Relaxed structures: MnPd10

Films of MnPd10 with (001) faces were cut to different thicknesses. Each has the bulk's composition, and bare surfaces. Indices refer to the conventional cell of the ordered crystal (C2/m). On the cubic axes of the simpler crystal in which Mn and Pd aren't told apart, (001) is of the type {320}. The in-plane lattice was held at the bulk's, and all atoms relaxed.

The (001) surface of MnPd10 (C2/m), 5.9 Å film, spin-polarized, relaxed in PBEsol:
11
Lattice="3.8657 0 0 -1.9329 6.972 0 0 0 18.277" pbc="T T F"
Pd 1.933 4.793 6.654
Pd 1.933 2.093 7.083
Pd 0 6.388 7.525
Pd 0 3.704 8.089
Pd 0 0.995 8.542
Mn 1.933 5.361 9.139
Pd 1.933 2.755 9.735
Pd 1.933 0.047 10.188
Pd 0 4.335 10.752
Pd 0 1.658 11.194
Pd 1.933 5.93 11.623

The (001) surface of MnPd10 (C2/m), 5.9 Å film, spin-polarized, relaxed in r2SCAN (doubtful):
11
Lattice="3.9021 0 0 -1.951 7.0476 0 0 0 18.277" pbc="T T F"
Pd 1.951 4.84 6.597
Pd 1.951 2.111 7.062
Pd 0 6.464 7.509
Pd 0 3.763 8.067
Pd 0 1.02 8.548
Mn 1.951 5.42 9.139
Pd 1.951 2.772 9.729
Pd 1.951 0.029 10.21
Pd 0 4.375 10.768
Pd 0 1.681 11.215
Pd 1.951 5.999 11.68

The (001) surface of MnPd10 (C2/m), 11.8 Å film, spin-polarized, relaxed in PBEsol:
22
Lattice="3.8657 0 0 -1.9329 6.972 0 0 0 24.1769" pbc="T T F"
Pd 1.933 4.822 6.642
Pd 1.933 2.118 7.072
Pd 0 6.415 7.54
Pd 0 3.732 8.082
Pd 0 1.011 8.567
Mn 1.933 5.361 9.142
Pd 1.933 2.7 9.684
Pd 0 6.958 10.183
Pd 0 4.308 10.74
Pd 0 1.63 11.292
Pd 1.933 5.899 11.777
Pd 1.933 3.213 12.4
Pd 1.933 0.51 12.885
Pd 0 4.805 13.437
Pd 0 2.155 13.993
Pd 1.933 6.412 14.493
Mn 1.933 3.752 15.035
Pd 1.933 1.129 15.61
Pd 0 5.38 16.095
Pd 0 2.698 16.637
Pd 0 0.023 17.105
Pd 1.933 4.29 17.535

The (001) surface of MnPd10 (C2/m), 17.7 Å film, spin-polarized, relaxed in PBEsol:
33
Lattice="3.8657 0 0 -1.9329 6.972 0 0 0 30.0767" pbc="T T F"
Pd 1.933 4.854 6.645
Pd 1.933 2.148 7.067
Pd 0 6.446 7.536
Pd 0 3.76 8.079
Pd 0 1.042 8.564
Mn 1.933 5.391 9.144
Pd 1.933 2.73 9.684
Pd 1.933 0.014 10.182
Pd 0 4.333 10.742
Pd 0 1.654 11.293
Pd 1.933 5.919 11.772
Pd 1.933 3.235 12.397
Pd 1.933 0.527 12.879
Pd 0 4.822 13.444
Pd 0 2.173 13.995
Pd 1.933 6.42 14.504
Mn 1.933 3.751 15.038
Pd 1.933 1.082 15.572
Pd 0 5.329 16.082
Pd 0 2.68 16.633
Pd 0 0.003 17.198
Pd 1.933 4.267 17.68
Pd 1.933 1.583 18.304
Pd 0 5.848 18.784
Pd 0 3.169 19.335
Pd 0 0.516 19.895
Pd 1.933 4.772 20.393
Mn 1.933 2.111 20.932
Pd 0 6.46 21.512
Pd 0 3.742 21.997
Pd 0 1.056 22.54
Pd 1.933 5.354 23.01
Pd 1.933 2.648 23.432

The (001) surface of MnPd10 (C2/m), 17.7 Å film, spin-polarized, relaxed in r2SCAN (doubtful):
33
Lattice="3.9021 0 0 -1.951 7.0476 0 0 0 30.0767" pbc="T T F"
Pd 1.951 4.87 6.53
Pd 1.951 2.135 6.984
Pd 0 6.497 7.469
Pd 0 3.793 7.998
Pd 0 1.05 8.505
Mn 1.951 5.432 9.078
Pd 1.951 2.738 9.616
Pd 1.951 0 10.142
Pd 0 4.361 10.701
Pd 0 1.659 11.254
Pd 1.951 5.969 11.745
Pd 1.951 3.252 12.362
Pd 1.951 0.514 12.854
Pd 0 4.868 13.426
Pd 0 2.19 13.974
Pd 1.951 6.489 14.509
Mn 1.951 3.792 15.038
Pd 1.951 1.094 15.568
Pd 0 5.393 16.103
Pd 0 2.715 16.651
Pd 0 0.022 17.223
Pd 1.951 4.332 17.715
Pd 1.951 1.615 18.332
Pd 0 5.924 18.822
Pd 0 3.222 19.376
Pd 0 0.536 19.934
Pd 1.951 4.846 20.461
Mn 1.951 2.151 20.999
Pd 0 6.534 21.571
Pd 0 3.791 22.078
Pd 0 1.086 22.607
Pd 1.951 5.449 23.093
Pd 1.951 2.713 23.547
